Relaxed structures: Sr3Mn on amorphous HfO2

The learned potential PET-MAD made the oxide and the electrode by melting and quenching. DFT then relaxed the atoms toward forces of 0.1 eV/Å.

A periodic stack of oxide and electrode (Hf42Mn7O84Sr20), relaxed in r2SCAN:
153
Lattice="10.5 0 0 0 10.5 0 0 0 25.3661" pbc="T T T"
O 5.796 3.488 0.013
O 1.11 8.771 0.007
Hf 1.413 3.824 0.053
Hf 1.617 0.241 0.259
O 9.785 0.312 0.495
O 3.505 7.194 0.502
O 9.681 7.191 0.514
O 7.789 9.018 0.456
Hf 5.132 5.488 0.562
Hf 8.33 3.564 0.835
O 7.415 5.32 0.871
Hf 4.255 2.571 1.185
Hf 1.478 7.111 1.174
O 5.764 0.89 1.269
Hf 7.881 7.257 1.454
O 10.226 3.293 1.649
O 2.954 9.885 1.613
O 5.85 7.147 1.684
O 2.345 3.162 1.803
Hf 4.614 8.808 1.816
O 1.129 0.734 2.221
O 7.865 2.204 2.177
O 4.762 4.411 2.173
Hf 9.675 1.137 2.571
O 1.029 5.654 2.578
O 0.582 8.217 2.678
O 3.252 7.852 3.078
O 4.565 2.077 3.186
O 8.187 0.003 3.278
Hf 6.463 1.16 3.306
O 8.3 7.86 3.281
Hf 1.772 9.701 3.444
O 5.39 9.722 3.417
Hf 1.183 3.708 3.52
O 8.509 5.441 3.619
Hf 10.276 6.742 4.01
O 9.928 2.489 4.067
Hf 4.817 3.874 4.186
O 2.907 4.673 4.366
O 0.025 10.319 4.38
O 6.686 3.014 4.486
O 5.298 5.86 4.453
Hf 7.145 6.607 4.711
Hf 3.255 6.686 4.669
O 1.789 2.29 4.94
O 3.07 10.254 4.94
O 0.131 4.883 4.999
O 1.449 7.398 5.048
Hf 8.46 9.488 5.078
Hf 8.714 3.928 5.169
O 6.649 0.402 5.293
Hf 4.975 9.525 5.478
O 9.322 7.662 5.555
O 6.75 8.379 5.569
Hf 10.42 1.506 6.047
O 4.078 7.823 6.04
O 4.558 3.042 6.114
O 7.569 5.387 6.132
O 8.343 2.132 6.202
Hf 3.022 1.56 6.318
Hf 6.353 1.991 6.679
O 9.297 10.201 6.727
Mn 0.112 3.912 6.919
O 4.728 0.442 6.96
Sr 0.853 8.723 6.962
O 1.466 0.626 7.186
Mn 9.051 2.963 7.82
Sr 4.318 4.503 8.349
Sr 8.44 5.822 8.351
Sr 8.595 10.489 9.129
Mn 6.997 2.76 9.212
Sr 1.175 2.12 9.358
Sr 4.696 0.523 9.536
Mn 8.69 3.132 9.918
Sr 6.113 7.565 11.36
Sr 1.524 8.735 11.693
Sr 6.628 3.193 12.453
Sr 9.129 6.049 13.114
Sr 3.729 5.706 13.752
Sr 0.645 2.786 13.901
Sr 8.566 10.045 13.992
Sr 4.744 10.069 13.964
Mn 6.605 7.285 14.745
Mn 8.118 4.015 15.335
Mn 7.058 5.551 15.378
Sr 1.608 10.092 16.168
Sr 5.189 2.976 16.712
Sr 10.237 6.176 16.801
Sr 4.151 7.204 17.095
Sr 7.527 8.685 17.983
Sr 10.006 2.016 18.245
O 4.334 4.878 18.334
O 1.972 6.599 18.485
O 1.333 0.025 18.622
O 4.451 1.973 18.915
Hf 2.466 4.71 18.879
O 9.731 7.64 18.952
Hf 1.237 8.447 19.183
O 5.476 7.461 19.276
O 1.788 2.753 19.389
Hf 5.883 5.402 19.56
Hf 2.86 0.94 19.693
O 6.77 3.525 19.674
O 8.37 1.036 19.773
Hf 6.169 1.48 19.911
O 9.983 3.811 19.963
O 6.562 9.905 20.205
Hf 4.783 8.963 20.438
O 7.687 5.836 20.566
O 2.637 9.26 20.679
O 2.423 4.774 20.927
Hf 9.509 7.114 20.916
O 1.012 7.329 20.895
O 10.173 9.441 21.022
O 4.504 0.584 21.114
Hf 8.332 3.746 21.092
Hf 0.998 3.298 21.327
O 5.042 5.554 21.345
Hf 8.35 10.218 21.333
O 2.101 1.545 21.626
O 7.908 8.167 21.578
O 7.116 1.996 21.762
O 9.743 5.327 22.049
O 9.755 2.405 22.153
O 5.279 8.223 22.313
Hf 1.351 8.793 22.348
Hf 6.669 6.594 22.425
O 4.375 3.15 22.784
O 7.238 4.481 22.762
Hf 3.361 5.061 22.773
Hf 3.625 1.179 22.977
O 2.627 7.046 22.986
O 1.684 3.97 23.201
O 10.259 7.722 23.168
Hf 6.254 2.891 23.444
O 2.982 9.728 23.431
O 8.331 10.329 23.468
O 5.567 0.903 23.629
O 0.393 10.327 23.571
Hf 9.678 1.559 23.943
O 5.111 6.156 23.904
Hf 9.685 5.853 23.996
O 7.907 6.819 23.975
Hf 4.073 8.046 23.973
O 9.599 3.887 24.593
Hf 9.603 8.991 24.731
O 0.918 1.993 24.783
O 7.808 2.03 24.766
Hf 6.697 0.091 25.058
O 3.314 1.434 25.068
O 3.408 4.45 25.145
O 0.977 5.769 25.096
O 5.219 9.182 25.221

A periodic stack of oxide and electrode (Hf42Mn7O84Sr20), relaxed in r2SCAN:
153
Lattice="10.5 0 0 0 10.5 0 0 0 24.7185" pbc="T T T"
Hf 6.055 1.257 0.113
Hf 8.774 9.153 0.202
Hf 8.672 4.218 0.303
O 2.364 10.444 0.429
Hf 6.03 6.44 0.534
O 10.237 7.786 0.523
O 4.893 10.236 0.85
O 2.44 5.176 1.035
O 2.776 2.421 1.099
O 7.182 8.204 1.083
O 7.534 0.344 1.203
O 2.162 7.679 1.277
O 10.28 4.928 1.404
O 7.67 5.563 1.474
O 4.63 7.721 1.475
O 0.286 1.901 1.798
O 5.307 2.157 1.795
O 5.026 5.314 1.907
O 8.387 3.101 2.048
O 9.723 9.862 1.96
Hf 1.306 3.683 2.144
Hf 3.385 0.672 2.175
Hf 8.945 1.19 2.629
Hf 3.365 6.443 2.607
Hf 0.54 8.348 2.555
Hf 6.374 9.415 2.556
O 2 9.861 3.01
Hf 5.238 3.704 3.097
Hf 8.711 5.169 3.215
O 9.528 7.077 3.212
O 3.139 4.272 3.38
O 4.647 10.017 3.467
O 7.464 0.243 3.726
O 2.492 1.772 3.708
O 1.627 6.811 3.67
O 0.04 4.299 3.86
O 6.796 4.596 3.963
O 6.922 8.114 4.028
O 4.411 7.223 4.084
O 9.97 1.339 4.387
O 10.484 9.193 4.447
Hf 1.257 0.342 4.666
O 4.959 2.516 4.73
Hf 8.882 8.02 5.017
O 8.354 6.017 5.129
Hf 6.106 6.386 5.201
Hf 4.151 8.941 5.228
Hf 3.019 3.228 5.307
Hf 0.7 5.709 5.262
O 7.827 2.507 5.521
Hf 7.114 0.498 5.807
O 2.4 5.059 5.942
O 2.466 9.747 5.947
O 1.481 2.02 6.05
Hf 9.832 2.547 6.136
O 5.329 10.166 6.237
Hf 6.105 3.477 6.294
O 10.361 7.211 6.295
O 8.21 9.374 6.404
O 4.844 7.507 6.496
O 10.329 4.39 6.556
O 6.315 5.376 6.948
O 4.152 3.271 7.029
Mn 7.785 2.016 7.641
Sr 8.727 5.55 7.8
Sr 0.895 8.84 7.789
Sr 4.062 1.024 7.878
Sr 3.863 5.606 7.896
Mn 8.646 10.427 8.074
Sr 6.385 8.43 8.155
Mn 7.04 0.714 9.256
Sr 10.111 2.172 9.8
Mn 9.234 9.601 9.819
Sr 6.412 3.343 10.612
Mn 7.808 10.489 10.913
Sr 4.277 9.52 11.283
Sr 1.299 6.542 11.443
Sr 7.623 7.306 11.923
Mn 4.73 5.837 12.115
Sr 10.457 10.182 12.656
Sr 3.054 3.306 12.998
Mn 5.704 5.029 13.308
Sr 9.194 3.612 13.589
Sr 6.685 0.433 13.906
Sr 3.879 6.992 15.08
Sr 2.685 0.198 15.32
Sr 9.908 7.166 15.628
Sr 6.074 3.643 16.655
Sr 9.645 0.782 16.936
Sr 1.489 3.548 17.189
O 2.11 1.171 17.423
O 3.552 8.115 17.767
O 0.429 7.101 17.86
Hf 1.627 8.681 18.153
O 5.107 0.028 18.407
O 4.121 3.118 18.367
O 7.963 0.169 18.523
O 7.077 7.949 18.677
O 7.219 2.885 18.772
Hf 3.444 1.197 18.854
O 10.213 2.22 18.942
O 8.925 5.119 18.86
Hf 5.117 8.572 18.902
O 10.471 9.781 18.939
O 5.325 5.826 18.983
O 1.952 4.968 19.268
Hf 6.568 1.144 19.604
Hf 3.889 4.6 19.624
Hf 0.302 6.128 19.621
Hf 7.233 6.137 19.568
O 2.49 9.969 19.623
Hf 8.591 9.225 19.729
Hf 8.845 3.345 19.955
Hf 0.576 0.804 20.288
O 2.313 2.01 20.376
O 9.11 7.257 20.4
O 1.445 7.582 20.389
O 4.779 1.296 20.617
O 6.773 9.771 20.608
O 4.447 8.304 20.759
O 10.136 4.878 21.148
O 7.515 2.092 21.207
O 7.516 4.721 21.175
O 9.362 10.413 21.21
O 4.559 4.069 21.366
O 6.735 7.066 21.353
O 10.146 2.3 21.488
Hf 2.595 8.729 21.552
O 1.701 0.013 21.975
Hf 3.453 1.248 22.084
Hf 8.543 6.356 22.28
Hf 6.141 8.788 22.328
Hf 8.685 1.249 22.707
Hf 0.523 3.842 22.685
Hf 6.093 3.963 22.67
O 4.133 9.892 22.791
O 2.055 2.423 23.119
O 2.07 5.096 23.109
O 8.174 8.123 23.162
O 7.031 0.02 23.338
O 2.222 7.819 23.369
O 4.684 2.274 23.478
O 9.945 5.456 23.626
O 7.349 5.376 23.684
O 5.217 7.726 23.764
O 9.768 2.727 23.893
O 9.869 0.189 24.029
O 7.279 2.732 23.952
O 4.936 4.881 24.051
Hf 3.172 3.812 24.311
Hf 1.131 6.394 24.599
Hf 0.972 1.423 24.71
Hf 3.596 8.756 24.707
